Relaxed structures: I41/a CaMoO4(112) on Pmn21 Ag3AsS4(010)

1 cell of CaMoO4(112) on 1 of Ag3AsS4(010), with [11-1] along [001]; the film is strained by +4.9% and −2.8% in the plane and −0.2% along its normal. The learned potential PET-MAD placed the film on the substrate, for up to three pairs of terminations. DFT then relaxed up to 6 Å on each side of the interface, with the rest of the substrate held and the rest of the film rigid, and the same atoms of each slab alone.

The interface (24 Ag, 8 As, 12 Ca, 12 Mo, 48 O and 32 S atoms), relaxed in r2SCAN+rVV10:
136
Lattice="6.5578 0 0 0 7.7247 0 0 0 60.48" pbc="T T F"
S 6.11 2.111 7.263
S 6.107 5.625 7.273
Ag 3.902 1.764 8.226
Ag 3.897 5.954 8.233
S 2.41 3.859 8.33
As 0.218 3.866 8.391
Ag 6.388 0.009 8.682
S 2.48 0.001 9.201
S 5.896 3.863 10.429
Ag 3.288 3.86 10.737
S 5.658 7.723 11.132
As 3.469 0 11.165
Ag 0.336 2.116 11.928
Ag 0.336 5.609 11.928
S 2.789 1.781 12.234
S 2.789 5.944 12.234
S 6.068 2.081 14.362
S 6.068 5.644 14.362
Ag 3.615 1.747 14.668
Ag 3.615 5.978 14.668
As 0.188 3.862 15.464
S 2.372 3.862 15.469
Ag 6.533 0 15.724
S 2.553 0 16.107
S 5.832 3.862 17.456
Ag 3.254 3.862 17.838
As 3.467 0 18.098
S 5.651 0 18.093
Ag 0.336 2.116 18.895
Ag 0.336 5.609 18.895
S 2.789 1.781 19.201
S 2.789 5.944 19.201
S 6.068 2.081 21.328
S 6.068 5.644 21.328
Ag 3.615 1.747 21.634
Ag 3.615 5.978 21.634
As 0.188 3.862 22.431
S 2.372 3.862 22.436
Ag 6.533 0 22.691
S 2.553 0 23.073
S 5.832 3.862 24.423
Ag 3.254 3.862 24.805
As 3.467 0 25.065
S 5.651 0 25.06
Ag 0.336 2.116 25.862
Ag 0.336 5.609 25.862
S 2.789 1.781 26.167
S 2.789 5.944 26.167
S 6.068 2.081 28.295
S 6.068 5.644 28.295
Ag 3.608 1.741 28.612
Ag 3.602 6.058 28.616
As 0.176 3.862 29.377
S 2.365 3.89 29.375
Ag 6.488 7.723 29.747
S 2.565 0.043 30.119
S 5.752 3.83 31.319
Ag 3.135 3.677 31.772
As 3.472 7.63 32.119
S 5.683 7.709 32.2
Ag 0.539 2.14 32.564
Ag 0.4 5.598 32.681
S 2.811 5.802 33.095
S 2.846 1.688 33.275
O 6.47 3.815 34.413
O 2.641 4.063 35.465
O 4.908 5.921 35.557
O 2.343 7.108 35.916
Mo 0.089 3.593 36.121
Mo 3.284 5.585 36.13
Ca 3.212 1.751 36.215
O 0.934 2.003 36.318
Ca 0.093 7.33 36.292
O 5.035 3.177 36.757
O 0.629 5.107 36.963
O 4.657 0.224 37.468
O 3.373 5.282 37.894
O 0.761 0.213 38.442
O 2.92 2.096 38.537
O 0.378 3.203 38.937
Mo 1.323 1.723 39.212
Ca 4.64 3.707 39.159
Ca 1.407 5.582 39.212
Mo 4.699 7.562 39.207
O 5.64 6.069 39.433
O 3.093 7.232 39.877
O 5.306 1.298 40.039
O 2.677 4.046 40.526
O 1.423 1.432 40.957
O 5.363 4.185 41.446
O 1.027 5.972 41.609
O 5 7.094 42.044
Ca 6.005 1.766 42.293
Mo 2.727 3.712 42.277
Mo 5.976 5.628 42.286
Ca 2.698 7.575 42.27
O 3.705 2.25 42.525
O 1.119 3.368 42.953
O 3.334 5.157 43.119
O 0.722 0.183 43.605
O 6.026 5.294 44.036
O 3.408 0.323 44.526
O 5.63 2.11 44.688
O 3.045 3.232 45.124
Ca 0.743 3.713 45.349
Mo 4.021 1.766 45.366
Ca 4.051 5.628 45.373
Mo 0.772 7.575 45.357
O 1.75 6.112 45.605
O 5.722 7.23 46.033
O 1.379 1.294 46.199
O 5.325 4.046 46.685
O 4.071 1.432 47.116
O 1.44 4.191 47.619
O 3.657 5.977 47.763
O 1.114 7.135 48.249
Mo 5.424 3.753 48.428
Ca 5.347 7.63 48.44
Ca 2.114 1.75 48.495
Mo 2.062 5.642 48.453
O 6.369 2.275 48.696
O 3.828 3.372 49.1
O 5.965 5.266 49.21
O 3.405 0.168 49.779
O 2.112 5.248 50.193
O 6.068 0.373 50.734
O 1.73 2.3 50.852
Ca 0.079 5.902 51.337
O 5.793 3.49 51.357
Ca 3.537 3.687 51.391
Mo 0.12 1.904 51.535
Mo 3.478 7.606 51.554
O 4.413 6.101 51.931
O 1.869 7.231 52.132
O 4.027 1.386 52.297
O 0.344 1.695 53.195

The strained slab of I41/a CaMoO4(112) alone (12 Ca, 12 Mo and 48 O atoms), relaxed in r2SCAN+rVV10:
72
Lattice="6.5578 0 0 0 7.7247 0 0 0 32" pbc="T T F"
O 6.428 3.77 6.645
O 2.737 4.092 7.542
O 4.905 5.955 7.698
O 2.358 7.089 7.901
Mo 0.089 3.571 8.309
Mo 3.299 5.59 8.284
Ca 3.232 1.791 8.43
O 0.979 1.989 8.496
Ca 0.13 7.293 8.475
O 5.033 3.171 8.986
O 0.688 5.107 9.107
O 4.651 0.218 9.63
O 3.368 5.306 10.058
O 0.791 0.199 10.612
O 2.934 2.094 10.723
O 0.396 3.201 11.119
Ca 4.651 3.72 11.333
Mo 1.333 1.716 11.389
Ca 1.417 5.569 11.383
Mo 4.706 7.556 11.372
O 5.65 6.063 11.589
O 3.108 7.23 12.059
O 5.332 1.284 12.202
O 2.693 4.044 12.703
O 1.439 1.43 13.134
O 5.379 4.183 13.623
O 1.042 5.971 13.786
O 5.015 7.092 14.221
Ca 2.714 7.574 14.446
Ca 6.021 1.764 14.47
Mo 2.743 3.711 14.454
Mo 5.992 5.627 14.463
O 3.721 2.248 14.702
O 1.135 3.366 15.13
O 3.35 5.155 15.296
O 0.738 0.182 15.782
O 6.042 5.293 16.213
O 3.424 0.321 16.703
O 5.645 2.108 16.865
O 3.061 3.23 17.301
Mo 4.037 1.765 17.543
Ca 0.759 3.711 17.526
Ca 4.066 5.626 17.549
Mo 0.788 7.573 17.533
O 1.766 6.111 17.782
O 5.738 7.229 18.21
O 1.395 1.293 18.376
O 5.341 4.044 18.862
O 4.087 1.43 19.293
O 1.456 4.19 19.796
O 3.672 5.975 19.939
O 1.13 7.133 20.426
Mo 5.44 3.752 20.605
Mo 2.078 5.64 20.629
Ca 5.363 7.628 20.617
Ca 2.13 1.749 20.672
O 6.385 2.273 20.873
O 3.843 3.37 21.277
O 5.981 5.265 21.387
O 3.421 0.166 21.956
O 2.128 5.246 22.369
O 6.084 0.372 22.911
O 1.746 2.299 23.028
O 5.809 3.488 23.534
Ca 0.094 5.901 23.514
Ca 3.552 3.685 23.568
Mo 0.135 1.903 23.712
Mo 3.494 7.605 23.731
O 4.429 6.1 24.108
O 1.885 7.229 24.309
O 4.043 1.385 24.474
O 0.36 1.694 25.372
